Relaxed surfaces of Tl4PbTe3 (I4/mcm)

Miller indices refer to the conventional cell with roughly a = 8.9 Å, c = 13.2 Å. A slab's termination, or an adsorbate's site, needn't be the most stable one. Unless it was free, the lattice is the bulk crystal's, which may come from another functional.

A (001) slab (4 Pb, 12 Te and 16 Tl atoms), relaxed in r2SCAN:
32
Lattice="8.9566 0 0 0 8.9566 0 0 0 27.7402" pbc="T T F"
Te 0 0 7.515
Tl 5.955 1.027 8.288
Tl 1.027 3.002 8.288
Tl 7.93 5.955 8.288
Tl 3.002 7.93 8.288
Pb 0 0 10.542
Te 2.965 1.519 10.456
Te 7.437 2.965 10.456
Pb 4.478 4.478 10.511
Te 1.519 5.992 10.456
Te 5.992 7.437 10.456
Tl 5.684 1.359 12.583
Tl 1.359 3.273 12.583
Tl 7.597 5.684 12.583
Tl 3.273 7.597 12.583
Te 4.478 4.478 13.507
Te 0 0 14.233
Tl 3.119 1.206 15.157
Tl 7.751 3.119 15.157
Tl 1.206 5.838 15.157
Tl 5.838 7.751 15.157
Pb 0 0 17.229
Pb 4.478 4.478 17.198
Te 5.998 1.513 17.284
Te 1.513 2.959 17.284
Te 7.443 5.998 17.284
Te 2.959 7.443 17.284
Tl 3.452 1.477 19.452
Tl 7.48 3.452 19.452
Tl 1.477 5.505 19.452
Tl 5.505 7.48 19.452
Te 4.478 4.478 20.226

A (001) slab (4 Pb, 12 Te and 16 Tl atoms), relaxed in r2SCAN with the first 10 atoms held:
32
Lattice="8.9566 0 0 0 8.9566 0 0 0 26.5303" pbc="T T F"
Tl 3.17 1.308 12.66
Tl 7.648 3.17 12.66
Tl 1.308 5.786 12.66
Tl 5.786 7.648 12.66
Te 0 0 13.87
Te 4.478 4.478 13.87
Tl 5.786 1.308 15.08
Tl 1.308 3.17 15.08
Tl 7.648 5.786 15.08
Tl 3.17 7.648 15.08
Te 0 0 7.458
Te 4.478 4.478 7.458
Tl 3.104 1.374 8.251
Tl 7.583 3.104 8.251
Tl 1.374 5.852 8.251
Tl 5.852 7.583 8.251
Pb 0 0 10.365
Pb 4.478 4.478 10.365
Te 5.962 1.483 10.716
Te 1.483 2.995 10.716
Te 7.473 5.962 10.716
Te 2.995 7.473 10.716
Pb 0 0 16.852
Pb 4.478 4.478 16.852
Te 2.992 1.486 17.418
Te 7.47 2.992 17.418
Te 1.486 5.965 17.418
Te 5.965 7.47 17.418
Tl 5.69 1.212 19.316
Tl 1.212 3.266 19.316
Tl 7.745 5.69 19.316
Tl 3.266 7.745 19.316

A (110) slab (4 Pb, 12 Te and 16 Tl atoms), relaxed in r2SCAN:
32
Lattice="9.1906 0 0 -0.462 9.179 0 0 0 27.0866" pbc="T T F"
Te 7.984 8.396 7.475
Tl 8.399 2.451 7.569
Tl 2.026 8.512 7.569
Tl 8.39 5.602 9.009
Tl 5.173 8.661 9.009
Te 2.078 2.186 9.209
Pb 8.727 9.177 10.341
Te 6.73 2.252 10.411
Pb 4.351 4.576 10.368
Te 1.91 6.834 10.411
Te 6.462 6.796 11.368
Tl 3.686 0.818 11.638
Tl 0.632 3.723 11.638
Te 3.628 3.815 13.226
Tl 6.811 4.132 13.493
Tl 3.785 7.01 13.493
Tl 6.744 0.457 13.594
Tl 0.118 6.759 13.594
Te 0.737 0.775 13.861
Tl 3.733 0.867 15.449
Tl 0.678 3.772 15.449
Te 6.631 6.973 15.719
Pb 0.013 0.014 16.719
Te 6.825 2.338 16.675
Pb 4.366 4.592 16.746
Te 1.992 6.934 16.675
Te 2.286 2.404 17.878
Tl 7.92 5.108 18.077
Tl 4.703 8.166 18.077
Tl 5.156 2.138 19.517
Tl 1.876 5.257 19.517
Te 5.109 5.373 19.612

A (101) slab (8 Pb, 24 Te and 32 Tl atoms), relaxed in r2SCAN:
64
Lattice="9.1906 0 0 -0.462 15.6427 0 0 0 29.4801" pbc="T T F"
Tl 8.419 4.396 7.319
Tl 3.595 12.318 7.316
Pb 8.724 15.451 7.678
Te 6.557 13.456 8.509
Te 2.034 5.528 8.555
Tl 0.512 8.324 8.776
Tl 5.289 0.551 9.001
Te 1.857 14.354 9.198
Te 6.967 6.489 9.26
Te 8.499 2.005 9.667
Te 3.649 10.141 9.715
Tl 6.833 10.261 9.703
Tl 2.498 2.566 9.779
Tl 0.754 11.437 10.744
Tl 5.628 3.739 10.774
Tl 3.819 6.893 10.791
Pb 0.064 5.307 10.96
Pb 4.39 12.818 11.158
Tl 7.95 14.427 11.268
Te 0.756 8.147 12.196
Te 5.573 0.408 12.284
Tl 2.378 0.125 12.448
Tl 6.763 7.978 12.514
Te 6.669 11.586 12.84
Te 2.542 3.743 12.915
Tl 8.623 1.945 13.224
Tl 3.648 9.639 13.238
Te 2.183 12.493 13.462
Te 6.939 4.615 13.57
Pb 4.806 2.473 14.604
Tl 4.186 6.331 14.55
Tl 8.599 14.311 14.72
Tl 4.956 14.024 14.76
Tl 0.641 6.36 14.93
Pb 0.02 10.219 14.876
Te 7.078 8.077 15.91
Te 2.643 0.199 16.018
Tl 1.179 3.053 16.242
Tl 5.394 10.747 16.256
Te 7.348 1.106 16.64
Te 2.285 8.948 16.565
Tl 7.253 4.714 16.966
Tl 2.449 12.567 17.032
Te 8.444 12.284 17.196
Te 4.07 4.545 17.284
Tl 5.605 13.908 18.212
Pb -0.026 15.517 18.322
Pb 4.763 7.384 18.52
Tl 4.072 1.255 18.736
Tl 1.007 5.798 18.689
Tl 8.389 8.953 18.706
Tl 2.328 10.126 19.701
Tl 7.184 2.431 19.777
Te 1.177 2.551 19.765
Te 5.518 10.687 19.813
Te 7.05 6.203 20.22
Te 2.507 13.981 20.282
Tl 8.728 12.141 20.479
Tl 4.315 4.368 20.704
Te 2.793 7.164 20.925
Te 6.998 14.878 20.971
Pb 4.83 12.884 21.802
Tl 1.232 0.373 22.165
Tl 5.598 8.296 22.161

A (112) slab (6 Pb, 18 Te and 24 Tl atoms), relaxed in r2SCAN:
48
Lattice="9.1906 0 0 0 12.6666 0 0 0 28.1885" pbc="T T F"
Pb 0.055 0.033 7.723
Te 8.506 2.924 7.918
Tl 2.379 3.347 7.898
Tl 5.557 4.971 8.056
Tl 5.355 1.336 8.204
Tl 4.356 9.5 9.165
Te 2.543 6.268 9.432
Te 6.968 7.421 9.475
Tl 0.655 8.905 9.54
Te 2.412 0.11 9.583
Te 7.058 11.656 9.595
Tl 8.72 5.039 10.642
Te 5.536 3.207 10.958
Tl 8.463 1.479 11.082
Tl 2.386 3.123 11.439
Pb 4.844 6.394 11.612
Pb 4.902 12.632 11.99
Tl 7.257 9.481 12.27
Tl 1.142 11.34 12.412
Te 4.071 9.532 12.471
Tl 0.995 7.668 12.825
Tl 9.011 3.46 14.003
Te 2.644 0.996 14.094
Te 2.644 5.322 14.094
Te 7.239 6.386 14.094
Te 7.239 12.662 14.094
Tl 5.468 3.46 14.185
Tl 4.294 7.668 15.364
Te 1.217 9.532 15.717
Tl 4.146 11.34 15.777
Tl 7.222 9.481 15.918
Pb 0.387 12.632 16.198
Pb 0.444 6.394 16.576
Tl 2.903 3.123 16.749
Tl 6.016 1.479 17.107
Te 8.943 3.207 17.23
Tl 5.759 5.039 17.546
Te 2.876 0.11 18.605
Tl 4.633 8.905 18.649
Te 7.421 11.656 18.593
Te 7.51 7.421 18.714
Te 2.746 6.268 18.757
Tl 0.932 9.5 19.024
Tl 9.124 1.336 19.984
Tl 8.922 4.971 20.133
Te 5.973 2.924 20.271
Tl 2.909 3.347 20.291
Pb 5.233 0.033 20.465
